Relaxed structures from a DFT study of Cu on Rh's site at the 1/2⟨110⟩ edge dislocation in Rh (Fm-3m)

They can include metastable forms and reference structures, such as a clean host or a free molecule. Learned potentials proposed many of the starting structures, and made any amorphous part.

The defect in the dipole's cell (CuRh743), relaxed in PBEsol with the first 500 atoms held:
744
Lattice="41.6992 0 0 0.0692 26.1953 2.3156 0 0 9.2623" pbc="T T T"
Rh 36.153 1.019 0.745
Rh 38.925 1.153 0.724
Rh 0.006 1.285 0.7
Rh 11.214 1.309 0.691
Rh 2.791 1.379 0.671
Rh 5.601 1.407 0.656
Rh 8.422 1.389 0.664
Rh 22.491 7.32 0.716
Rh 25.157 7.276 0.715
Rh 27.825 7.275 0.715
Rh 30.493 7.317 0.715
Rh 19.832 7.403 0.717
Rh 33.156 7.396 0.716
Rh 17.188 7.516 0.725
Rh 35.806 7.503 0.72
Rh 38.43 7.634 0.739
Rh 33.389 0.894 0.767
Rh 14.578 7.658 0.751
Rh 12.017 7.824 0.811
Rh 41.007 7.792 0.788
Rh 1.848 7.905 0.868
Rh 4.384 7.889 0.949
Rh 9.481 7.899 0.9
Rh 6.939 7.875 0.963
Rh 7.033 3.547 1.344
Rh 12.718 3.399 1.441
Rh 1.308 3.503 1.411
Rh 9.903 3.521 1.391
Rh 4.162 3.551 1.354
Rh 29.216 2.93 1.529
Rh 31.953 3.004 1.519
Rh 34.696 3.109 1.502
Rh 37.447 3.234 1.481
Rh 15.493 3.253 1.474
Rh 40.213 3.371 1.452
Rh 21.224 9.548 1.485
Rh 23.859 9.484 1.477
Rh 26.498 9.463 1.474
Rh 29.138 9.481 1.477
Rh 31.776 9.541 1.483
Rh 18.597 9.649 1.496
Rh 34.407 9.638 1.492
Rh 15.987 9.783 1.515
Rh 37.022 9.764 1.509
Rh 13.395 9.936 1.548
Rh 39.62 9.91 1.537
Rh 34.248 16.243 1.51
Rh 36.844 16.389 1.54
Rh 0.509 10.043 1.577
Rh 3.093 10.103 1.615
Rh 5.663 10.103 1.632
Rh 8.229 10.099 1.623
Rh 10.809 10.058 1.59
Rh 39.457 16.518 1.558
Rh 0.388 16.619 1.567
Rh 10.941 16.633 1.568
Rh 3.026 16.684 1.574
Rh 5.665 16.708 1.577
Rh 8.304 16.691 1.575
Rh 5.607 5.671 1.94
Rh 2.731 5.662 2.002
Rh 8.459 5.662 1.965
Rh 11.401 5.601 2.108
Rh 16.992 5.339 2.244
Rh 35.967 5.327 2.25
Rh 14.24 5.472 2.208
Rh 38.702 5.452 2.223
Rh 41.498 5.583 2.156
Rh 30.432 11.698 2.241
Rh 7.062 25.436 2.25
Rh 22.426 5.138 2.272
Rh 25.132 5.09 2.277
Rh 27.836 5.09 2.277
Rh 30.541 5.136 2.273
Rh 19.714 5.225 2.262
Rh 33.25 5.219 2.264
Rh 33.052 11.78 2.257
Rh 35.662 11.901 2.276
Rh 38.263 12.043 2.299
Rh 14.754 12.065 2.305
Rh 12.157 12.201 2.336
Rh 40.862 12.181 2.328
Rh 32.866 18.359 2.256
Rh 35.438 18.519 2.309
Rh 38.056 18.652 2.33
Rh 1.667 18.846 2.336
Rh 40.704 18.763 2.335
Rh 4.334 18.893 2.336
Rh 7.002 18.897 2.336
Rh 9.669 18.858 2.336
Rh 34.92 25 2.33
Rh 37.693 25.135 2.309
Rh 40.458 25.262 2.287
Rh 1.52 25.368 2.266
Rh 4.286 25.429 2.251
Rh 9.834 25.385 2.261
Rh 1.765 12.274 2.36
Rh 4.365 12.309 2.383
Rh 6.959 12.308 2.386
Rh 9.555 12.281 2.368
Rh 32.139 24.871 2.355
Rh 37.538 1.086 3.05
Rh 12.607 1.247 3.021
Rh 40.314 1.221 3.028
Rh 1.398 1.339 3
Rh 4.191 1.401 2.976
Rh 7.014 1.404 2.972
Rh 9.82 1.358 2.991
Rh 23.824 7.293 3.031
Rh 26.491 7.27 3.03
Rh 29.16 7.291 3.031
Rh 21.16 7.357 3.032
Rh 31.826 7.352 3.031
Rh 34.484 7.447 3.033
Rh 18.507 7.456 3.035
Rh 15.878 7.583 3.05
Rh 37.122 7.566 3.042
Rh 31.704 13.924 3.019
Rh 34.305 14.039 3.05
Rh 32.009 0.839 3.093
Rh 34.77 0.955 3.071
Rh 13.291 7.742 3.093
Rh 39.725 7.71 3.074
Rh 0.58 7.864 3.14
Rh 36.904 14.182 3.078
Rh 39.507 14.319 3.099
Rh 0.423 14.427 3.116
Rh 10.9 14.44 3.12
Rh 3.044 14.491 3.131
Rh 5.663 14.512 3.139
Rh 8.281 14.496 3.134
Rh 36.52 20.767 3.131
Rh 39.245 20.887 3.111
Rh 0.26 20.987 3.099
Rh 11.084 21.003 3.098
Rh 2.967 21.057 3.092
Rh 5.671 21.086 3.089
Rh 8.376 21.067 3.091
Rh 3.115 7.908 3.229
Rh 10.748 7.88 3.169
Rh 33.753 20.635 3.176
Rh 5.66 7.875 3.282
Rh 8.213 7.888 3.255
Rh 2.727 3.541 3.696
Rh 5.598 3.55 3.658
Rh 8.47 3.543 3.677
Rh 11.318 3.47 3.736
Rh 30.584 2.962 3.841
Rh 33.324 3.054 3.827
Rh 36.07 3.17 3.808
Rh 14.108 3.325 3.774
Rh 38.828 3.302 3.783
Rh 41.604 3.441 3.75
Rh 22.541 9.511 3.796
Rh 25.179 9.468 3.791
Rh 27.818 9.467 3.79
Rh 30.457 9.506 3.795
Rh 19.909 9.594 3.805
Rh 33.093 9.586 3.803
Rh 17.29 9.713 3.82
Rh 35.717 9.698 3.815
Rh 38.323 9.835 3.837
Rh 14.689 9.859 3.846
Rh 32.954 16.171 3.806
Rh 35.545 16.317 3.842
Rh 1.567 23.199 3.843
Rh 9.782 23.215 3.841
Rh 4.304 23.256 3.836
Rh 7.043 23.263 3.835
Rh 12.102 10.006 3.884
Rh 40.914 9.983 3.872
Rh 1.802 10.084 3.913
Rh 4.38 10.106 3.942
Rh 6.945 10.101 3.946
Rh 9.517 10.087 3.924
Rh 38.149 16.457 3.866
Rh 40.77 16.573 3.879
Rh 1.706 16.656 3.886
Rh 4.346 16.701 3.892
Rh 6.985 16.704 3.892
Rh 9.623 16.667 3.887
Rh 35.018 22.852 3.903
Rh 37.778 22.985 3.877
Rh 40.526 23.104 3.858
Rh 9.921 5.642 4.338
Rh 4.181 5.672 4.271
Rh 7.027 5.668 4.258
Rh 1.252 5.631 4.398
Rh 15.623 5.404 4.545
Rh 12.839 5.542 4.488
Rh 40.089 5.519 4.515
Rh 23.779 5.109 4.591
Rh 26.484 5.084 4.593
Rh 29.188 5.107 4.591
Rh 21.071 5.178 4.583
Rh 31.895 5.173 4.585
Rh 18.355 5.279 4.57
Rh 34.607 5.27 4.573
Rh 37.33 5.388 4.554
Rh 29.122 11.675 4.55
Rh 31.743 11.733 4.564
Rh 34.359 11.836 4.581
Rh 36.964 11.971 4.602
Rh 13.456 12.138 4.636
Rh 39.562 12.115 4.629
Rh 34.145 18.441 4.602
Rh 36.742 18.589 4.638
Rh 39.378 18.711 4.65
Rh 36.308 25.068 4.635
Rh 39.076 25.2 4.614
Rh 0.14 25.319 4.592
Rh 11.216 25.34 4.587
Rh 2.901 25.405 4.573
Rh 5.673 25.44 4.565
Rh 8.449 25.417 4.569
Rh 0.464 12.235 4.659
Rh 10.856 12.248 4.668
Rh 3.066 12.298 4.689
Rh 5.662 12.311 4.703
Rh 8.256 12.3 4.695
Rh 0.334 18.808 4.651
Rh 11.001 18.823 4.651
Rh 3 18.874 4.652
Rh 5.669 18.9 4.652
Rh 8.336 18.883 4.652
Rh 33.53 24.933 4.658
Rh 0.006 1.285 5.331
Rh 11.214 1.309 5.322
Rh 2.791 1.379 5.302
Rh 5.601 1.407 5.287
Rh 8.422 1.389 5.295
Rh 22.491 7.32 5.347
Rh 25.157 7.276 5.346
Rh 27.825 7.275 5.346
Rh 30.493 7.317 5.347
Rh 19.832 7.403 5.348
Rh 33.156 7.396 5.347
Rh 33.389 0.894 5.398
Rh 36.153 1.019 5.376
Rh 38.925 1.153 5.355
Rh 17.188 7.516 5.356
Rh 35.806 7.503 5.351
Rh 38.43 7.634 5.37
Rh 14.578 7.658 5.382
Rh 12.017 7.824 5.443
Rh 41.007 7.792 5.419
Rh 33.005 13.975 5.351
Rh 35.604 14.11 5.38
Rh 38.204 14.253 5.405
Rh 12.208 14.394 5.427
Rh 40.813 14.378 5.423
Rh 1.733 14.465 5.44
Rh 9.59 14.474 5.443
Rh 37.885 20.829 5.435
Rh 40.603 20.94 5.42
Rh 1.614 21.026 5.41
Rh 9.729 21.04 5.409
Rh 4.32 21.077 5.406
Rh 7.023 21.083 5.405
Rh 1.848 7.905 5.5
Rh 9.481 7.899 5.531
Rh 4.354 14.506 5.452
Rh 6.972 14.509 5.454
Rh 35.145 20.702 5.464
Rh 4.384 7.889 5.58
Rh 6.939 7.875 5.594
Rh 1.308 3.503 6.042
Rh 7.033 3.547 5.975
Rh 9.903 3.521 6.022
Rh 4.162 3.551 5.985
Rh 34.696 3.109 6.133
Rh 37.447 3.234 6.112
Rh 15.493 3.252 6.105
Rh 12.718 3.399 6.072
Rh 40.213 3.371 6.083
Rh 21.224 9.548 6.116
Rh 23.859 9.484 6.108
Rh 26.498 9.463 6.105
Rh 29.138 9.481 6.108
Rh 31.776 9.541 6.114
Rh 18.597 9.649 6.127
Rh 34.407 9.638 6.123
Rh 15.987 9.783 6.147
Rh 37.022 9.764 6.14
Rh 34.248 16.243 6.141
Rh 5.673 23.266 6.15
Rh 29.216 2.93 6.161
Rh 31.953 3.004 6.15
Rh 13.395 9.936 6.179
Rh 39.62 9.91 6.169
Rh 0.509 10.043 6.208
Rh 3.093 10.103 6.246
Rh 10.809 10.058 6.221
Rh 36.844 16.389 6.171
Rh 39.457 16.518 6.189
Rh 0.388 16.619 6.198
Rh 10.941 16.633 6.199
Rh 3.026 16.684 6.205
Rh 5.665 16.708 6.208
Rh 8.304 16.691 6.206
Rh 33.633 22.782 6.235
Rh 36.4 22.92 6.205
Rh 39.153 23.047 6.183
Rh 0.198 23.155 6.166
Rh 2.935 23.233 6.154
Rh 8.413 23.245 6.153
Rh 11.152 23.174 6.163
Rh 5.663 10.103 6.263
Rh 8.229 10.099 6.254
Rh 2.731 5.662 6.633
Rh 5.607 5.671 6.571
Rh 8.459 5.662 6.597
Rh 11.401 5.601 6.739
Rh 14.24 5.472 6.839
Rh 41.498 5.583 6.787
Rh 22.426 5.138 6.903
Rh 25.132 5.09 6.908
Rh 27.836 5.09 6.908
Rh 30.541 5.136 6.904
Rh 19.714 5.225 6.893
Rh 33.25 5.219 6.895
Rh 16.992 5.339 6.875
Rh 35.967 5.327 6.881
Rh 38.702 5.452 6.854
Rh 30.432 11.698 6.872
Rh 33.052 11.78 6.888
Rh 35.662 11.901 6.907
Rh 38.263 12.043 6.93
Rh 14.754 12.065 6.936
Rh 32.866 18.359 6.887
Rh 35.438 18.519 6.94
Rh 37.693 25.135 6.94
Rh 40.458 25.262 6.919
Rh 1.52 25.368 6.897
Rh 4.286 25.429 6.883
Rh 7.062 25.436 6.881
Rh 9.834 25.385 6.892
Rh 12.157 12.201 6.967
Rh 40.862 12.181 6.959
Rh 1.765 12.274 6.991
Rh 4.365 12.309 7.014
Rh 6.959 12.308 7.017
Rh 9.555 12.281 6.999
Rh 38.056 18.652 6.961
Rh 1.667 18.846 6.967
Rh 40.704 18.763 6.967
Rh 4.334 18.893 6.967
Rh 7.002 18.897 6.967
Rh 9.669 18.858 6.967
Rh 32.139 24.871 6.986
Rh 34.92 25 6.961
Rh 1.398 1.339 7.631
Rh 4.191 1.401 7.607
Rh 7.014 1.404 7.603
Rh 9.82 1.358 7.622
Rh 31.704 13.924 7.65
Rh 32.009 0.839 7.724
Rh 34.77 0.955 7.702
Rh 37.538 1.086 7.681
Rh 12.607 1.247 7.652
Rh 40.314 1.221 7.659
Rh 23.824 7.293 7.662
Rh 26.491 7.27 7.661
Rh 29.16 7.291 7.662
Rh 21.16 7.357 7.663
Rh 31.826 7.352 7.662
Rh 34.484 7.447 7.663
Rh 18.507 7.456 7.666
Rh 15.878 7.583 7.681
Rh 37.122 7.566 7.673
Rh 13.291 7.742 7.723
Rh 39.725 7.71 7.705
Rh 34.305 14.039 7.682
Rh 36.904 14.182 7.709
Rh 39.507 14.319 7.73
Rh 0.423 14.427 7.747
Rh 39.245 20.887 7.742
Rh 0.26 20.987 7.73
Rh 11.084 21.003 7.729
Rh 2.967 21.057 7.723
Rh 5.671 21.086 7.721
Rh 8.376 21.067 7.722
Rh 0.58 7.864 7.771
Rh 10.748 7.88 7.8
Rh 10.9 14.44 7.751
Rh 3.044 14.491 7.762
Rh 5.663 14.512 7.77
Rh 8.281 14.496 7.765
Rh 33.753 20.635 7.808
Rh 36.52 20.767 7.763
Rh 3.115 7.909 7.86
Rh 5.66 7.875 7.913
Rh 8.213 7.888 7.885
Rh 2.727 3.541 8.327
Rh 5.598 3.55 8.288
Rh 8.47 3.543 8.308
Rh 36.07 3.17 8.439
Rh 14.108 3.325 8.405
Rh 38.828 3.302 8.414
Rh 41.604 3.441 8.381
Rh 11.318 3.469 8.366
Rh 22.541 9.511 8.427
Rh 25.179 9.468 8.421
Rh 27.818 9.467 8.421
Rh 30.457 9.506 8.426
Rh 19.909 9.594 8.436
Rh 33.093 9.586 8.434
Rh 35.717 9.698 8.446
Rh 32.954 16.171 8.437
Rh 30.584 2.962 8.472
Rh 33.324 3.054 8.457
Rh 17.29 9.713 8.451
Rh 38.323 9.835 8.468
Rh 14.689 9.859 8.477
Rh 12.102 10.006 8.515
Rh 40.914 9.983 8.503
Rh 1.802 10.084 8.544
Rh 35.545 16.317 8.473
Rh 38.149 16.457 8.497
Rh 40.77 16.573 8.51
Rh 1.706 16.656 8.517
Rh 4.346 16.701 8.523
Rh 6.985 16.704 8.523
Rh 9.623 16.667 8.518
Rh 35.018 22.852 8.534
Rh 37.778 22.985 8.508
Rh 40.526 23.104 8.489
Rh 1.567 23.199 8.474
Rh 9.782 23.215 8.472
Rh 4.304 23.256 8.467
Rh 7.043 23.263 8.466
Rh 4.38 10.106 8.573
Rh 6.945 10.101 8.577
Rh 9.517 10.087 8.555
Rh 4.181 5.672 8.902
Rh 7.027 5.668 8.889
Rh 1.251 5.631 9.029
Rh 9.921 5.642 8.969
Rh 12.839 5.542 9.119
Rh 40.089 5.519 9.145
Rh 23.779 5.109 9.221
Rh 26.484 5.084 9.224
Rh 29.188 5.107 9.222
Rh 21.071 5.178 9.214
Rh 31.895 5.173 9.216
Rh 18.355 5.279 9.201
Rh 34.607 5.27 9.204
Rh 15.623 5.404 9.176
Rh 37.33 5.388 9.185
Rh 29.122 11.675 9.181
Rh 31.743 11.733 9.195
Rh 34.359 11.836 9.212
Rh 36.964 11.971 9.233
Rh 34.145 18.441 9.233
Rh 39.076 25.2 9.245
Rh 0.14 25.319 9.223
Rh 11.216 25.34 9.218
Rh 2.901 25.405 9.204
Rh 5.673 25.44 9.196
Rh 8.449 25.417 9.2
Rh 13.456 12.138 9.266
Rh 39.562 12.115 9.259
Rh 0.464 12.235 9.29
Rh 10.856 12.248 9.299
Rh 3.066 12.298 9.32
Rh 5.662 12.311 9.334
Rh 8.256 12.3 9.326
Rh 36.742 18.589 9.269
Rh 39.378 18.711 9.28
Rh 0.334 18.808 9.282
Rh 11.001 18.823 9.282
Rh 3 18.874 9.282
Rh 5.669 18.9 9.283
Rh 8.336 18.883 9.282
Rh 33.53 24.933 9.288
Rh 36.308 25.068 9.266
Rh 33.005 13.975 9.982
Rh 35.604 14.11 10.011
Rh 38.204 14.253 10.035
Rh 1.614 21.026 10.041
Rh 9.729 21.04 10.04
Rh 4.32 21.078 10.036
Rh 7.023 21.083 10.036
Rh 12.208 14.394 10.057
Rh 40.813 14.378 10.054
Rh 1.733 14.465 10.071
Rh 4.354 14.506 10.083
Rh 6.972 14.509 10.085
Rh 9.59 14.474 10.074
Rh 35.145 20.702 10.095
Rh 37.885 20.829 10.066
Rh 40.603 20.94 10.051
Rh 36.4 22.92 10.836
Rh 39.153 23.047 10.813
Rh 0.198 23.155 10.796
Rh 2.935 23.233 10.785
Rh 8.413 23.245 10.784
Rh 11.152 23.174 10.794
Rh 5.673 23.266 10.781
Rh 33.633 22.782 10.866
Rh 16.78 1.033 0.74
Rh 14.001 1.177 0.718
Rh 25.083 0.736 0.799
Rh 27.862 0.737 0.801
Rh 22.315 0.789 0.787
Rh 30.629 0.793 0.788
Rh 19.551 0.9 0.763
Rh 23.94 16.08 1.432
Rh 26.509 16.072 1.42
Rh 29.078 16.065 1.434
Rh 23.738 2.93 1.529
Rh 26.477 2.902 1.532
Rh 21 3.006 1.517
Rh 18.253 3.118 1.499
Rh 21.361 16.126 1.467
Rh 31.661 16.115 1.47
Rh 18.776 16.257 1.507
Rh 16.181 16.405 1.538
Rh 13.569 16.535 1.556
Rh 25.234 18.3 2.089
Rh 27.792 18.286 2.099
Rh 22.576 11.705 2.241
Rh 25.194 11.666 2.229
Rh 27.812 11.662 2.229
Rh 22.689 18.298 2.172
Rh 30.329 18.26 2.173
Rh 19.959 11.79 2.258
Rh 17.352 11.917 2.278
Rh 20.16 18.374 2.253
Rh 17.591 18.533 2.302
Rh 14.975 18.669 2.326
Rh 12.33 18.78 2.334
Rh 18.147 25.01 2.327
Rh 15.367 25.154 2.304
Rh 12.598 25.285 2.282
Rh 23.718 24.778 2.383
Rh 26.544 24.764 2.396
Rh 29.355 24.786 2.383
Rh 20.933 24.87 2.354
Rh 15.391 1.105 3.045
Rh 21.313 13.936 3.017
Rh 23.912 13.877 2.989
Rh 26.506 13.861 2.979
Rh 29.102 13.869 2.991
Rh 18.714 14.051 3.05
Rh 26.466 0.722 3.114
Rh 20.934 0.839 3.091
Rh 23.696 0.755 3.111
Rh 29.247 0.759 3.112
Rh 18.172 0.958 3.065
Rh 16.117 14.2 3.079
Rh 13.514 14.338 3.101
Rh 16.516 20.784 3.129
Rh 13.8 20.906 3.108
Rh 19.263 20.638 3.17
Cu 22.167 20.544 3.307
Rh 30.869 20.53 3.306
Rh 25.145 20.501 3.427
Rh 27.968 20.499 3.419
Rh 25.225 16.072 3.737
Rh 27.791 16.065 3.738
Rh 25.108 2.908 3.847
Rh 27.846 2.908 3.846
Rh 22.369 2.962 3.84
Rh 19.627 3.058 3.824
Rh 16.876 3.182 3.802
Rh 22.653 16.103 3.76
Rh 30.368 16.079 3.765
Rh 20.069 16.181 3.802
Rh 17.481 16.332 3.839
Rh 14.878 16.474 3.864
Rh 12.256 16.588 3.878
Rh 20.827 22.703 3.935
Rh 32.24 22.713 3.937
Rh 18.034 22.862 3.9
Rh 15.272 23.005 3.874
Rh 12.523 23.124 3.854
Rh 23.671 22.618 3.993
Rh 26.55 22.622 4.028
Rh 29.412 22.628 3.995
Rh 23.965 18.291 4.43
Rh 26.515 18.296 4.403
Rh 29.062 18.263 4.446
Rh 23.885 11.679 4.549
Rh 26.503 11.659 4.543
Rh 21.432 18.309 4.52
Rh 31.596 18.293 4.533
Rh 21.267 11.741 4.564
Rh 18.653 11.848 4.583
Rh 16.052 11.989 4.606
Rh 18.885 18.451 4.597
Rh 16.289 18.605 4.634
Rh 13.655 18.728 4.647
Rh 16.752 25.084 4.631
Rh 13.981 25.222 4.609
Rh 22.326 24.81 4.681
Rh 25.129 24.764 4.707
Rh 27.957 24.769 4.709
Rh 30.75 24.822 4.686
Rh 19.54 24.935 4.652
Rh 14 1.176 5.349
Rh 22.613 13.898 5.315
Rh 25.21 13.864 5.297
Rh 27.803 13.861 5.298
Rh 30.403 13.889 5.319
Rh 20.012 13.984 5.348
Rh 25.085 0.736 5.432
Rh 27.861 0.736 5.431
Rh 22.315 0.786 5.421
Rh 30.629 0.793 5.419
Rh 19.551 0.898 5.396
Rh 16.782 1.032 5.371
Rh 17.415 14.125 5.38
Rh 14.817 14.272 5.406
Rh 15.156 20.847 5.434
Rh 12.439 20.958 5.417
Rh 20.739 20.577 5.547
Rh 32.34 20.573 5.54
Rh 17.905 20.716 5.466
Rh 23.677 20.502 5.708
Rh 29.408 20.504 5.695
Rh 26.537 20.497 5.753
Rh 21 3.006 6.148
Rh 18.253 3.118 6.129
Rh 21.361 16.124 6.095
Rh 23.942 16.076 6.06
Rh 26.509 16.068 6.051
Rh 29.078 16.065 6.065
Rh 31.661 16.115 6.101
Rh 18.776 16.253 6.138
Rh 23.738 2.929 6.16
Rh 26.477 2.903 6.163
Rh 16.181 16.405 6.169
Rh 13.569 16.535 6.188
Rh 19.428 22.785 6.226
Rh 16.654 22.935 6.201
Rh 13.896 23.068 6.179
Rh 22.238 22.644 6.271
Rh 25.102 22.618 6.329
Rh 27.979 22.618 6.333
Rh 30.837 22.656 6.278
Rh 25.235 18.293 6.725
Rh 27.791 18.284 6.73
Rh 22.695 18.272 6.794
Rh 30.329 18.26 6.805
Rh 22.576 11.706 6.871
Rh 25.194 11.665 6.86
Rh 27.812 11.663 6.861
Rh 19.959 11.79 6.889
Rh 17.351 11.915 6.909
Rh 20.16 18.364 6.878
Rh 17.591 18.531 6.934
Rh 15.367 25.154 6.935
Rh 12.598 25.285 6.913
Rh 14.975 18.669 6.958
Rh 12.329 18.779 6.965
Rh 23.724 24.781 7.013
Rh 26.542 24.761 7.027
Rh 29.356 24.785 7.015
Rh 20.934 24.87 6.981
Rh 18.147 25.009 6.958
Rh 21.312 13.938 7.645
Rh 23.912 13.877 7.62
Rh 26.506 13.861 7.611
Rh 29.101 13.869 7.622
Rh 26.473 0.729 7.749
Rh 20.933 0.841 7.722
Rh 23.698 0.757 7.742
Rh 29.247 0.759 7.742
Rh 18.168 0.963 7.699
Rh 15.392 1.104 7.676
Rh 18.713 14.05 7.681
Rh 16.117 14.2 7.71
Rh 13.514 14.338 7.732
Rh 13.797 20.906 7.74
Rh 19.293 20.643 7.799
Rh 16.52 20.783 7.759
Rh 30.879 20.531 7.935
Rh 22.216 20.532 7.965
Rh 27.967 20.497 8.05
Rh 25.118 20.504 8.057
Rh 16.875 3.183 8.433
Rh 22.653 16.091 8.394
Rh 25.225 16.075 8.369
Rh 27.792 16.064 8.37
Rh 30.368 16.079 8.397
Rh 20.068 16.181 8.435
Rh 25.108 2.91 8.478
Rh 27.847 2.91 8.478
Rh 22.369 2.963 8.471
Rh 19.628 3.059 8.455
Rh 17.479 16.331 8.47
Rh 14.877 16.474 8.495
Rh 12.256 16.588 8.509
Rh 18.037 22.864 8.532
Rh 15.272 23.005 8.505
Rh 12.523 23.125 8.486
Rh 23.669 22.625 8.633
Rh 29.414 22.626 8.624
Rh 20.822 22.708 8.563
Rh 32.241 22.714 8.569
Rh 26.545 22.622 8.657
Rh 26.514 18.296 9.032
Rh 23.957 18.29 9.071
Rh 29.062 18.262 9.077
Rh 21.267 11.742 9.195
Rh 23.885 11.681 9.181
Rh 26.502 11.66 9.175
Rh 18.654 11.85 9.214
Rh 16.052 11.989 9.237
Rh 21.424 18.298 9.156
Rh 31.596 18.293 9.164
Rh 18.88 18.449 9.228
Rh 13.981 25.222 9.24
Rh 16.287 18.604 9.265
Rh 13.654 18.728 9.278
Rh 22.324 24.815 9.315
Rh 25.129 24.767 9.34
Rh 27.954 24.767 9.339
Rh 30.75 24.821 9.317
Rh 19.541 24.937 9.285
Rh 16.755 25.083 9.262
Rh 22.612 13.898 9.948
Rh 25.207 13.873 9.93
Rh 27.802 13.861 9.929
Rh 30.402 13.889 9.95
Rh 20.013 13.986 9.98
Rh 17.416 14.126 10.012
Rh 14.817 14.272 10.037
Rh 12.439 20.958 10.049
Rh 17.902 20.715 10.085
Rh 15.155 20.847 10.062
Rh 20.707 20.57 10.176
Rh 32.339 20.574 10.173
Rh 29.407 20.504 10.322
Rh 23.692 20.515 10.366
Rh 26.538 20.501 10.371
Rh 16.654 22.935 10.832
Rh 13.896 23.067 10.81
Rh 22.231 22.651 10.905
Rh 30.835 22.656 10.91
Rh 19.435 22.785 10.868
Rh 25.106 22.623 10.974
Rh 27.979 22.618 10.964
